Relaxed structures from a DFT study of a vacancy of N next to interstitial H in BN (F-43m)

They can include metastable forms and reference structures, such as a clean host or a free molecule. Learned potentials proposed many of the starting structures, and made any amorphous part.

A periodic cell (B128HN127), relaxed in r2SCAN:
256
Lattice="-7.2192 7.2192 7.2192 7.2192 -7.2192 7.2192 7.2192 7.2192 -7.2192" pbc="T T T"
B 5.439 7.209 -5.402
B 7.347 5.543 -5.285
N 8.179 4.542 -4.453
N 6.345 6.375 -4.453
N 4.515 8.117 -4.512
B 7.229 3.636 -3.619
B 5.439 5.426 -3.619
B 3.613 7.216 -3.612
B 3.604 10.828 -3.604
N 8.12 2.711 -2.711
N 11.733 2.703 -2.703
N 2.716 4.512 -2.717
N 6.323 4.519 -2.71
N 4.515 6.316 -2.711
N 2.706 8.121 -2.707
N 4.506 9.929 -2.703
N 2.696 11.731 -2.697
B 7.22 1.81 -1.81
B 1.808 3.609 -1.809
B 5.419 3.615 -1.81
B 9.028 3.61 -1.801
B 3.614 5.416 -1.81
B 7.224 5.421 -1.801
B 1.805 7.218 -1.806
B 5.414 7.224 -1.801
B 3.604 9.026 -1.802
N 0.9 0.898 -0.898
N 4.513 0.906 -0.906
N 8.122 0.903 -0.904
N 2.71 2.71 -0.906
N 6.318 2.71 -0.906
N 9.929 2.703 -0.899
N 0.905 4.511 -0.905
N 4.514 4.515 -0.906
N 8.123 4.512 -0.9
N 2.707 6.318 -0.904
N 6.315 6.32 -0.9
N 4.506 8.125 -0.899
N 2.696 9.932 -0.896
B 0.01 -0.01 0.027
B 3.611 0.005 0.001
B 7.219 0.001 -0.002
B 1.809 1.808 0.001
B 5.417 1.808 -0.003
B 9.028 1.8 0
B 0.002 3.608 0.001
B 3.612 3.613 -0.003
B 7.221 3.61 -0.001
B 1.805 5.415 -0.002
B 5.413 5.417 -0.001
B 9.024 5.412 0.003
B 3.604 7.224 0
B 7.216 7.22 0.003
B 1.79 9.035 -0.001
N 4.513 -0.9 0.902
N 0.96 -0.844 0.933
N -0.897 0.899 0.91
N 2.727 0.924 0.905
N 6.318 0.903 0.9
N 9.935 0.892 0.903
N 0.904 2.709 0.902
N 4.518 2.714 0.9
N 8.124 2.704 0.902
N 11.733 2.703 0.906
N -0.902 4.511 0.904
N 2.707 4.514 0.9
N 6.317 4.513 0.902
N 9.926 4.509 0.905
N 0.9 6.318 0.901
N 4.508 6.32 0.902
N 8.118 6.314 0.905
N 2.696 8.131 0.903
N 6.313 8.123 0.905
N 4.507 9.929 0.906
N 0.858 9.957 0.905
H -0.511 12.124 1.295
B 3.612 -1.798 1.812
B 1.838 0.034 1.815
B 5.416 0.001 1.803
B 9.028 -0.005 1.804
B 0.005 1.808 1.812
B 3.619 1.816 1.803
B 7.221 1.804 1.803
B 10.833 1.799 1.807
B -1.806 3.608 1.808
B 1.805 3.612 1.803
B 5.416 3.613 1.803
B 9.024 3.607 1.806
B -0.002 5.415 1.804
B 3.607 5.417 1.803
B 7.217 5.413 1.806
B 1.799 7.224 1.804
B 5.411 7.22 1.806
B -0.01 9.034 1.796
B 3.603 9.029 1.807
B 1.794 10.855 1.817
N 4.513 -2.708 2.711
N 2.727 -0.889 2.721
N 6.318 -0.905 2.705
N 9.932 -0.907 2.703
N 0.914 0.923 2.721
N 4.517 0.905 2.705
N 8.124 0.9 2.705
N -0.904 2.709 2.711
N 2.709 2.714 2.705
N 6.318 2.707 2.705
N 9.926 2.705 2.709
N -2.711 4.511 2.711
N 0.898 4.514 2.705
N 4.51 4.514 2.705
N 8.119 4.51 2.709
N -0.905 6.318 2.707
N 2.703 6.32 2.705
N 6.314 6.316 2.709
N 0.896 8.128 2.703
N 4.508 8.122 2.709
N 2.702 9.93 2.707
N -0.902 9.957 2.664
B 3.611 -3.609 3.615
B 7.219 -3.612 3.611
B 1.838 -1.796 3.644
B 5.416 -1.807 3.611
B 9.028 -1.807 3.605
B 0.008 0.034 3.644
B 3.618 0.004 3.614
B 7.22 -0.006 3.604
B -1.806 1.808 3.615
B 1.808 1.815 3.614
B 5.414 1.801 3.602
B 9.024 1.803 3.609
B -0.003 3.612 3.611
B 3.605 3.611 3.602
B 7.216 3.608 3.609
B -1.808 5.415 3.611
B 1.798 5.417 3.604
B 5.412 5.412 3.609
B 9.018 5.413 3.615
B -3.612 7.218 3.611
B -0.003 7.224 3.605
B 3.607 7.22 3.609
B 7.216 7.214 3.615
B -1.808 9.035 3.597
B 1.801 9.028 3.607
B 5.412 9.019 3.615
N 8.122 -4.514 4.513
N 2.727 -2.706 4.534
N 6.318 -2.71 4.514
N 0.914 -0.889 4.533
N 4.517 -0.905 4.516
N 8.124 -0.905 4.51
N -0.902 0.924 4.534
N 2.709 0.905 4.515
N 6.316 0.892 4.502
N 0.899 2.714 4.516
N 4.504 2.7 4.5
N 8.116 2.705 4.514
N -0.906 4.514 4.514
N 2.695 4.513 4.502
N 6.31 4.506 4.51
N -2.711 6.318 4.513
N 0.899 6.32 4.51
N 4.509 6.313 4.514
N 8.115 6.312 4.519
N -4.513 8.121 4.513
N -0.903 8.131 4.502
N 2.706 8.122 4.512
N 6.316 8.111 4.522
N -2.703 9.932 4.502
B 7.22 -5.42 5.42
B 5.417 -3.613 5.418
B 3.619 -1.808 5.426
B 7.221 -1.807 5.414
B 1.808 0.004 5.425
B 5.414 -0.008 5.411
B -0.004 1.816 5.426
B 3.603 1.799 5.41
B 7.213 1.787 5.397
B -1.809 3.613 5.419
B 1.796 3.611 5.411
B 5.397 3.593 5.393
B 9.01 3.608 5.426
B -3.616 5.416 5.42
B -0.003 5.417 5.414
B 3.591 5.409 5.397
B 7.209 5.406 5.425
B -5.418 7.216 5.419
B -1.807 7.224 5.41
B 1.803 7.22 5.413
B 5.412 7.206 5.426
B -3.609 9.026 5.411
B 3.61 9.02 5.417
N 6.318 -4.516 6.32
N 4.518 -2.71 6.325
N 2.709 -0.905 6.324
N 6.318 -0.905 6.317
N 0.899 0.905 6.324
N 4.504 0.89 6.31
N 8.116 0.903 6.316
N -0.906 2.714 6.325
N 2.694 2.7 6.31
N 6.293 2.674 6.284
N -2.712 4.515 6.32
N 0.898 4.514 6.317
N 4.478 4.49 6.284
N 8.077 4.514 6.348
N -4.517 6.316 6.321
N -0.904 6.32 6.314
N 2.707 6.313 6.316
N 6.318 6.273 6.348
N 4.517 8.111 6.323
B 5.419 -5.42 7.226
B 3.612 -3.613 7.223
B 5.416 -1.808 7.223
B 3.605 -0.008 7.221
B 7.216 -0.002 7.218
B -1.809 1.808 7.223
B 1.796 1.801 7.221
B 5.397 1.783 7.203
B -3.617 3.615 7.226
B -0.004 3.613 7.223
B 3.586 3.593 7.203
B 7.15 3.55 7.161
B 5.354 5.346 7.161
B -5.426 5.426 7.246
B -1.807 5.417 7.22
B 1.802 5.412 7.218
B 3.62 7.206 7.218
N 4.51 -0.905 8.124
N 2.695 0.892 8.123
N 6.31 0.9 8.116
N 0.898 2.707 8.124
N 4.478 2.674 8.1
N -4.517 4.519 8.129
N -0.905 4.513 8.124
N 2.704 4.506 8.116
N 0.902 6.316 8.12
N 4.542 6.273 8.124
B 3.607 -1.807 9.027
B 1.798 -0.006 9.027
B 5.412 -0.002 9.023
B -0.003 1.804 9.027
B 3.591 1.787 9.019
B -1.807 3.61 9.027
B 1.802 3.608 9.023
B 5.354 3.55 8.957
B -0.001 5.413 9.023
B 3.618 5.406 9.016
N 2.703 -0.905 9.93
N 0.899 0.9 9.93
N 4.509 0.903 9.923
N -0.904 2.704 9.931
N 2.707 2.705 9.923
N 0.902 4.51 9.926
N 4.542 4.514 9.883
B 1.803 1.803 10.83
B 3.62 3.608 10.816
